Relaxed surfaces of RbN10Hf9 (P-3m1)

Miller indices refer to the conventional cell with roughly a = 3.2 Å, c = 27.9 Å. A slab's termination, or an adsorbate's site, needn't be the most stable one. Unless it was free, the lattice is the bulk crystal's, which may come from another functional.

A (0001) slab (18 Hf, 20 N and 2 Rb atoms), relaxed in r2SCAN:
40
Lattice="3.2074 0 0 0 5.5553 0 0 0 43.7693" pbc="T T F"
Rb 0 0.077 8.039
N 1.604 4.654 10.235
N 0 1.829 10.283
Hf 0 3.693 11.145
Hf 1.604 0.935 11.228
N 1.604 2.79 12.667
N 0 5.547 12.686
Hf 0 1.858 13.982
Hf 1.604 4.626 13.971
N 1.604 0.924 15.278
N 0 3.708 15.28
Hf 0 0.003 16.569
Hf 1.604 2.779 16.57
N 0 1.852 17.839
N 1.604 4.631 17.839
Hf 1.604 0.926 19.235
Hf 0 3.703 19.234
N 0 1.852 20.636
N 1.604 4.629 20.636
Hf 0 0 21.885
Hf 1.604 2.778 21.885
N 1.604 0.926 23.134
N 0 3.704 23.134
Hf 0 1.852 24.534
Hf 1.604 4.63 24.535
N 1.604 0.925 25.93
N 0 3.702 25.93
Hf 1.604 2.775 27.2
Hf 0 5.554 27.2
N 0 1.853 28.491
N 1.604 4.625 28.49
Hf 1.604 0.92 29.787
Hf 0 3.707 29.798
N 1.604 2.786 31.083
N 0 5.543 31.102
Hf 0 1.843 32.541
Hf 1.604 4.64 32.624
N 1.604 0.949 33.486
N 0 3.679 33.534
Rb 1.604 2.701 35.73

A (01-13) slab (36 Hf, 40 N and 4 Rb atoms), relaxed in r2SCAN with the first 33 atoms held:
80
Lattice="3.2074 0 0 -1.6037 29.0884 0 0 0 28.9498" pbc="T T F"
N 1.604 21.527 12.142
N 0 10.54 12.528
Hf 0 3.675 12.648
Hf 0 23.037 12.657
Hf 1.604 12.139 13.016
N 1.604 5.312 13.125
Hf 0 14.942 13.144
N 1.604 24.572 13.164
Hf 1.604 17.745 13.272
Hf 0 6.847 13.632
Hf 0 26.209 13.641
N 0 19.344 13.761
N 1.604 8.358 14.147
N 1.604 27.423 14.245
Hf 1.604 20.831 14.283
N 1.604 14.013 14.388
Rb 1.604 0.796 14.475
N 0 16.667 14.561
N 0 3.257 14.705
Hf 0 9.849 14.667
N 0 22.322 14.803
N 1.604 11.336 15.189
Hf 1.604 4.471 15.309
Hf 1.604 23.833 15.318
Hf 0 12.935 15.677
N 0 6.108 15.786
Hf 1.604 15.738 15.806
N 0 25.368 15.825
Hf 0 18.541 15.934
Hf 1.604 7.643 16.293
Hf 1.604 27.005 16.302
N 1.604 20.14 16.422
N 0 9.153 16.808
Rb 1.604 0.839 7.194
Hf 1.604 16.291 8.232
N 0 17.805 8.459
N 0 2.143 9.069
Hf 1.604 19.236 9.101
N 0 15.083 9.258
N 0 20.769 9.418
Hf 1.604 3.082 9.908
Hf 1.604 22.169 10.088
N 0 4.754 10.536
N 0 23.705 10.475
Hf 1.604 14.249 10.561
Hf 0 16.989 10.68
Hf 1.604 6.091 11.127
N 1.604 18.56 11.127
Hf 1.604 25.231 11.106
Rb 1.604 28.991 11.185
N 0 7.631 11.442
N 0 26.491 11.52
N 0 13.253 11.726
Hf 0 20.059 11.651
N 1.604 2.522 11.911
N 1.604 15.875 11.902
Hf 1.604 9.03 12.128
Hf 0 21.639 16.818
N 0 14.807 17.047
N 0 28.134 16.976
N 1.604 17.43 17.222
Hf 1.604 10.617 17.306
N 1.604 4.212 17.436
N 1.604 23.034 17.473
Hf 0 5.47 17.823
N 0 12.123 17.822
Hf 0 24.619 17.842
Rb 0 1.679 17.975
Hf 1.604 13.696 18.269
Hf 0 16.436 18.387
N 1.604 25.867 18.398
N 1.604 6.979 18.489
Hf 0 8.519 18.866
Hf 0 27.671 19.056
N 1.604 9.918 19.544
N 1.604 15.602 19.693
N 1.604 28.622 19.675
Hf 0 11.448 19.85
N 1.604 12.883 20.491
Hf 0 14.396 20.713

A (01-12) slab (36 Hf, 40 N and 4 Rb atoms), relaxed in r2SCAN with the first 36 atoms held:
80
Lattice="3.2074 0 0 0 28.4176 0 0 0 28.74" pbc="T T F"
N 0 10.427 11.982
Hf 0 19.965 11.969
N 1.604 5.166 12.086
N 0 26.531 12.548
Hf 1.604 11.973 12.618
N 1.604 21.401 12.627
Hf 0 6.647 12.735
Rb 1.604 0.543 13.008
Hf 0 14.752 13.008
Hf 0 22.857 13.281
N 1.604 8.102 13.389
Hf 1.604 17.531 13.398
N 0 2.972 13.468
N 1.604 24.338 13.929
Hf 0 9.538 14.047
N 0 19.077 14.034
Hf 1.604 4.124 14.182
N 1.604 13.71 14.16
N 0 16.336 14.58
Hf 0 25.923 14.558
N 1.604 10.97 14.706
Hf 1.604 20.508 14.693
N 0 5.709 14.811
Hf 0 12.516 15.342
N 1.604 27.074 15.272
N 0 21.944 15.351
Hf 1.604 7.19 15.459
Rb 0 1.086 15.732
Hf 1.604 15.295 15.732
Hf 1.604 23.4 16.005
N 0 8.645 16.113
Hf 0 18.074 16.122
N 1.604 3.515 16.192
N 0 24.881 16.654
Hf 1.604 10.081 16.771
N 1.604 19.62 16.758
N 0 2.307 7.889
Hf 1.604 16.565 8.245
Hf 1.604 3.2 8.608
N 0 18.054 8.609
N 0 15.263 9.148
Rb 0 0.038 9.218
Hf 1.604 19.429 9.375
N 0 4.86 9.493
N 0 20.928 9.844
Hf 1.604 6.088 10.17
Hf 1.604 14.307 10.367
N 1.604 2.438 10.619
N 0 7.622 10.659
Hf 0 17.025 10.741
Hf 1.604 22.268 10.654
N 0 23.766 11.219
N 1.604 18.541 11.329
Hf 0 3.488 11.395
Hf 1.604 8.969 11.443
N 0 13.206 11.436
N 1.604 15.796 11.858
Hf 1.604 25.271 11.944
Hf 0 4.776 16.796
N 0 14.25 16.882
N 1.604 16.84 17.304
Hf 0 21.078 17.297
Hf 1.604 26.558 17.345
N 0 11.506 17.411
N 1.604 6.28 17.521
Hf 1.604 13.022 17.999
Hf 0 7.779 18.086
N 1.604 22.425 18.081
N 0 27.609 18.121
Hf 0 15.739 18.373
Hf 0 23.958 18.57
N 1.604 9.118 18.896
N 1.604 25.187 19.247
Hf 0 10.617 19.365
Rb 1.604 1.591 19.522
N 1.604 14.783 19.592
N 1.604 11.993 20.131
Hf 0 26.847 20.132
Hf 0 13.482 20.495
N 1.604 27.739 20.851

A (01-11) slab (36 Hf, 40 N and 4 Rb atoms), relaxed in r2SCAN with the first 39 atoms held:
80
Lattice="3.2074 0 0 -1.6037 28.0074 0 0 0 29.7493" pbc="T T F"
N 0 5.242 12.316
N 1.604 13.269 12.447
Hf 0 22.457 12.462
N 1.604 10.488 12.724
Rb 0 0.551 12.784
N 0 18.622 12.844
Hf 1.604 6.652 13.106
N 0 15.841 13.121
N 1.604 23.868 13.251
N 1.604 2.924 13.478
Hf 0 11.965 13.507
Hf 1.604 19.982 13.639
N 0 8.037 13.899
Hf 0 25.384 14.031
Hf 1.604 14.692 14.166
Hf 0 4.001 14.301
N 0 21.347 14.433
Hf 1.604 9.403 14.693
Hf 0 17.42 14.825
N 1.604 26.461 14.854
N 1.604 5.517 15.08
N 0 13.544 15.211
Hf 1.604 22.732 15.226
Rb 1.604 0.826 15.548
N 0 10.763 15.488
N 1.604 18.897 15.608
Hf 0 6.928 15.87
N 1.604 16.116 15.885
N 0 24.143 16.015
N 0 3.199 16.242
Hf 1.604 12.24 16.271
Hf 0 20.258 16.403
N 1.604 8.313 16.663
Hf 1.604 25.659 16.795
Hf 0 14.968 16.93
Hf 1.604 4.276 17.065
N 1.604 21.623 17.197
Hf 0 9.678 17.457
Hf 1.604 17.696 17.589
N 1.604 2.782 7.861
Hf 0 3.595 8.667
Rb 1.604 0.326 8.818
Hf 0 16.922 9.592
N 1.604 5.176 9.708
N 1.604 18.381 10.088
N 1.604 15.556 10.381
Hf 0 6.337 10.495
N 0 2.66 10.6
Hf 0 19.663 10.976
N 1.604 7.819 11.131
Hf 1.604 25.024 11.358
Hf 1.604 3.631 11.462
Hf 0 14.485 11.501
N 1.604 21.062 11.667
Hf 0 9.084 12.043
N 0 26.12 12.011
Hf 1.604 17.161 12.126
N 0 26.633 17.639
N 0 5.801 17.83
Hf 0 23.049 17.929
N 1.604 13.819 17.974
N 1.604 11.032 18.235
N 0 19.161 18.341
Hf 1.604 7.246 18.536
N 0 16.351 18.647
N 1.604 24.204 18.729
Hf 0 12.485 18.965
Hf 1.604 20.527 19.028
Rb 0 1.214 19.114
N 0 8.502 19.469
Hf 1.604 15.145 19.606
N 0 21.753 19.834
Hf 0 26.054 19.851
Hf 1.604 9.95 20.087
N 1.604 27.056 20.369
N 0 14.08 20.725
Hf 1.604 23.352 20.675
N 0 11.247 20.981
N 0 24.36 21.254
Hf 1.604 12.693 21.494

A (10-10) slab (36 Hf, 40 N and 4 Rb atoms), relaxed in r2SCAN with the first 40 atoms held:
80
Lattice="3.2074 0 0 0 27.8693 0 0 0 29.7883" pbc="T T F"
Hf 1.604 3.282 12.579
N 1.604 7.339 12.579
Hf 1.604 11.286 12.579
N 1.604 15.181 12.579
N 1.604 17.976 12.579
Hf 1.604 21.83 12.579
N 1.604 25.577 12.579
Rb 0 0 13.505
N 0 4.714 13.505
Hf 0 8.619 13.505
Hf 0 13.935 13.505
Hf 0 19.251 13.505
N 0 23.155 13.505
N 1.604 2.292 14.431
Hf 1.604 6.039 14.431
N 1.604 9.894 14.431
N 1.604 12.688 14.431
Hf 1.604 16.584 14.431
N 1.604 20.53 14.431
Hf 1.604 24.587 14.431
Hf 0 3.282 15.357
N 0 7.339 15.357
Hf 0 11.286 15.357
N 0 15.181 15.357
N 0 17.976 15.357
Hf 0 21.83 15.357
N 0 25.577 15.357
Rb 1.604 0 16.283
N 1.604 4.714 16.283
Hf 1.604 8.619 16.283
Hf 1.604 13.935 16.283
Hf 1.604 19.251 16.283
N 1.604 23.155 16.283
N 0 2.292 17.209
Hf 0 6.039 17.209
N 0 9.894 17.209
N 0 12.688 17.209
Hf 0 16.584 17.209
N 0 20.53 17.209
Hf 0 24.587 17.209
N 0 4.666 8.42
Rb 1.604 27.102 8.414
N 1.604 1.735 8.925
Hf 1.604 5.693 8.999
Hf 1.604 16.616 9.169
Hf 0 2.725 9.509
N 0 15.175 9.819
N 0 18.013 9.816
N 0 7.359 9.925
Hf 1.604 8.545 10.831
Hf 1.604 14.008 10.831
Hf 1.604 19.201 10.828
N 1.604 4.906 10.901
N 0 2.439 11.648
N 0 20.532 11.648
Hf 0 5.956 11.725
N 0 9.85 11.66
N 0 12.711 11.664
Hf 0 16.595 11.719
Hf 0 24.567 11.775
Hf 1.604 3.302 18.013
N 1.604 7.337 18.14
Hf 1.604 11.274 18.07
N 1.604 15.158 18.125
N 1.604 18.019 18.128
Hf 1.604 21.913 18.063
N 1.604 25.43 18.14
N 0 22.964 18.887
Hf 0 8.668 18.96
Hf 0 13.861 18.958
Hf 0 19.324 18.958
N 1.604 20.51 19.863
N 1.604 9.856 19.973
N 1.604 12.694 19.97
Hf 1.604 25.145 20.28
Hf 0 11.253 20.619
Hf 0 22.176 20.789
N 0 26.135 20.863
Rb 0 0.767 21.374
N 1.604 23.203 21.368

A (10-11) slab (36 Hf, 40 N and 4 Rb atoms), relaxed in r2SCAN with the first 39 atoms held:
80
Lattice="3.2074 0 0 1.6037 28.0074 0 0 0 29.4503" pbc="T T F"
Hf 1.604 21.263 12.156
Hf 3.207 13.315 12.294
Hf 1.604 5.367 12.432
N 1.604 24.992 12.527
N 1.604 9.202 12.814
Hf 3.207 18.605 12.821
Hf 3.207 2.532 13.08
N 1.604 11.983 13.092
N 3.207 22.49 13.208
N 3.207 6.568 13.482
Hf 1.604 15.859 13.478
Rb 3.207 27.181 13.676
Hf 3.207 10.495 13.874
N 1.604 19.786 13.869
N 1.604 3.864 14.143
N 3.207 14.372 14.26
Hf 1.604 23.823 14.272
Hf 1.604 7.75 14.531
N 3.207 17.153 14.537
N 3.207 1.363 14.825
Hf 3.207 20.988 14.92
Hf 1.604 13.04 15.058
Hf 3.207 5.091 15.196
N 3.207 24.716 15.291
N 3.207 8.927 15.578
Hf 1.604 18.329 15.585
Hf 1.604 2.256 15.844
N 3.207 11.707 15.856
N 1.604 22.215 15.972
N 1.604 6.293 16.246
Hf 3.207 15.584 16.242
Rb 1.604 26.905 16.44
Hf 1.604 10.22 16.638
N 3.207 19.511 16.633
N 3.207 3.589 16.907
N 1.604 14.096 17.024
Hf 3.207 23.547 17.036
Hf 3.207 7.474 17.295
N 1.604 16.877 17.301
Hf 1.604 16.424 8.254
Rb 1.604 26.854 8.51
N 3.207 14.929 8.759
N 3.207 17.754 9.018
N 1.604 4.234 9.074
N 3.207 1.267 9.306
Hf 1.604 13.639 9.638
Hf 3.207 5.218 9.724
Hf 1.604 2.204 9.972
Hf 1.604 18.831 10.15
N 3.207 12.244 10.288
N 1.604 6.821 10.79
Hf 3.207 16.155 10.783
N 3.207 20.071 11.103
Hf 1.604 10.854 11.185
N 1.604 14.652 11.495
N 3.207 4.332 11.575
Hf 3.207 8.057 11.632
Hf 3.207 24.063 11.629
N 1.604 17.454 11.783
N 1.604 1.771 12.077
Hf 1.604 20.796 17.622
N 1.604 1.194 17.699
Hf 3.207 12.706 17.722
Hf 1.604 4.924 18.046
N 1.604 24.298 18.044
Hf 3.207 18.118 18.245
N 1.604 8.705 18.335
Hf 3.207 2.132 18.531
N 3.207 21.762 18.549
N 1.604 11.498 18.701
N 3.207 6.069 19.041
Hf 3.207 10.011 19.246
N 1.604 19.212 19.264
Hf 1.604 7.475 20.052
Hf 1.604 23.774 20.141
Hf 3.207 20.773 20.357
N 3.207 8.556 20.747
N 3.207 24.702 20.818
N 1.604 21.735 21.038
Rb 3.207 27.152 21.535
